Relaxed surfaces of Mn2SbNiGeCo2 (Pmn21)

Miller indices refer to the conventional cell with roughly a = 4.1 Å, b = 8.2 Å, c = 5.8 Å. A slab's termination, or an adsorbate's site, needn't be the most stable one. Unless it was free, the lattice is the bulk crystal's, which may come from another functional.

A (010) slab (8 Co, 4 Ge, 8 Mn, 4 Ni and 4 Sb atoms, net moment 38.8 μB), relaxed in r2SCAN:
28
Lattice="4.0328 0 0 0 5.8227 0 0 0 28.6855" pbc="T T F"
Sb 2.016 5.769 7.008
Mn 2.016 2.963 7.251
Ni 0 1.426 7.408
Co 2.016 1.425 9.208
Mn 0 5.696 9.206
Ge 0 2.936 9.257
Co 2.016 4.33 9.3
Co 0 1.398 11.163
Ge 2.016 0.024 11.26
Mn 2.016 2.81 11.251
Co 0 4.362 11.263
Ni 2.016 4.338 13.193
Mn 0 0.034 13.265
Sb 0 2.796 13.344
Sb 2.016 5.707 15.342
Mn 2.016 2.945 15.42
Ni 0 1.427 15.492
Co 2.016 1.451 17.423
Ge 0 2.935 17.426
Mn 0 5.721 17.435
Co 2.016 4.309 17.522
Ge 2.016 0.024 19.429
Co 0 1.419 19.386
Mn 2.016 2.784 19.479
Co 0 4.336 19.477
Ni 2.016 4.337 21.277
Mn 0 0.051 21.434
Sb 0 2.857 21.678

A (010) slab with O added as an adsorbate (16 Co, 8 Ge, 16 Mn, 8 Ni, 1 O and 8 Sb atoms, net moment 76.7 μB), relaxed in r2SCAN with the first 28 atoms held:
57
Lattice="4.0328 5.8227 0 -4.0328 5.8227 0 0 0 28.6855" pbc="T T F"
Sb -2.016 5.769 5.758
Sb 2.016 5.769 5.758
Mn -2.016 2.963 6.001
Mn 2.016 2.963 6.001
Ni 0 1.426 6.158
Ni 0 7.248 6.158
Ge 0 2.936 8.007
Co -2.016 4.33 8.05
Co 2.016 4.33 8.05
Mn 0 5.696 7.956
Co -2.016 7.247 7.958
Co 2.016 7.247 7.958
Ge 0 8.758 8.007
Mn 0 11.518 7.956
Co 0 1.398 9.913
Co 0 7.221 9.913
Co 0 4.362 10.013
Ge -2.016 5.847 10.01
Ge 2.016 5.847 10.01
Mn -2.016 8.632 10.001
Mn 2.016 8.632 10.001
Co 0 10.185 10.013
Ni -2.016 4.338 11.943
Ni 2.016 4.338 11.943
Mn 0 0.034 12.015
Mn 0 5.856 12.015
Sb 0 2.796 12.094
Sb 0 8.618 12.094
Sb -2.016 5.713 14.089
Sb 2.016 5.708 14.083
Ni -0.002 1.431 14.244
Mn 2.016 2.937 14.165
Mn -2.016 2.957 14.168
Ni 0.002 7.254 14.244
Ge -0.004 2.938 16.203
Co 2.016 4.295 16.248
Mn -0.002 5.724 16.181
Co -2.016 7.272 16.179
Co 2.016 7.289 16.152
Ge 0.004 8.761 16.203
Mn 0.002 11.546 16.181
Co -2.016 4.323 16.275
Ge 2.016 5.826 18.083
Co -0.009 1.405 18.161
Ge -2.016 5.862 18.197
Co 0.009 7.228 18.161
Mn -2.016 8.603 18.225
Mn 2.016 8.618 18.235
Co 0.011 4.373 18.253
Co -0.011 10.196 18.253
Ni 2.016 4.263 20.05
Ni -2.016 4.418 20.016
Sb -0.035 2.867 20.386
Mn 0.258 5.941 20.365
Mn 3.775 5.941 20.365
Sb 0.035 8.69 20.386
O 2.016 5.81 21.139

A (010) slab (16 Co, 8 Ge, 16 Mn, 8 Ni and 8 Sb atoms, net moment 77.6 μB), relaxed in r2SCAN with the first 28 atoms held:
56
Lattice="4.0328 5.8227 0 -4.0328 5.8227 0 0 0 28.6855" pbc="T T F"
Sb -2.016 5.769 5.758
Sb 2.016 5.769 5.758
Mn -2.016 2.963 6.001
Mn 2.016 2.963 6.001
Ni 0 1.426 6.158
Ni 0 7.248 6.158
Ge 0 2.936 8.007
Co -2.016 4.33 8.05
Co 2.016 4.33 8.05
Mn 0 5.696 7.956
Co -2.016 7.247 7.958
Co 2.016 7.247 7.958
Ge 0 8.758 8.007
Mn 0 11.518 7.956
Co 0 1.398 9.913
Co 0 7.221 9.913
Co 0 4.362 10.013
Ge -2.016 5.847 10.01
Ge 2.016 5.847 10.01
Mn -2.016 8.632 10.001
Mn 2.016 8.632 10.001
Co 0 10.185 10.013
Ni -2.016 4.338 11.943
Ni 2.016 4.338 11.943
Mn 0 0.034 12.015
Mn 0 5.856 12.015
Sb 0 2.796 12.094
Sb 0 8.618 12.094
Sb -2.016 5.71 14.088
Sb 2.016 5.709 14.088
Ni 0 1.429 14.242
Mn -2.016 2.948 14.169
Mn 2.016 2.947 14.169
Ni 0 7.252 14.242
Ge 0 2.938 16.173
Mn 0 5.722 16.183
Co -2.016 7.274 16.171
Co 2.016 7.274 16.169
Ge 0 8.761 16.173
Mn 0 11.545 16.183
Co -2.016 4.314 16.271
Co 2.016 4.313 16.271
Co 0 1.423 18.133
Co 0 7.245 18.133
Co 0 4.337 18.225
Ge 2.016 5.85 18.175
Ge -2.016 5.852 18.179
Mn -2.016 8.609 18.229
Mn 2.016 8.607 18.227
Co 0 10.16 18.225
Ni -2.016 4.34 20.026
Ni 2.016 4.344 20.027
Mn 0 0.052 20.18
Mn 0 5.875 20.18
Sb 0 2.86 20.424
Sb 0 8.683 20.424
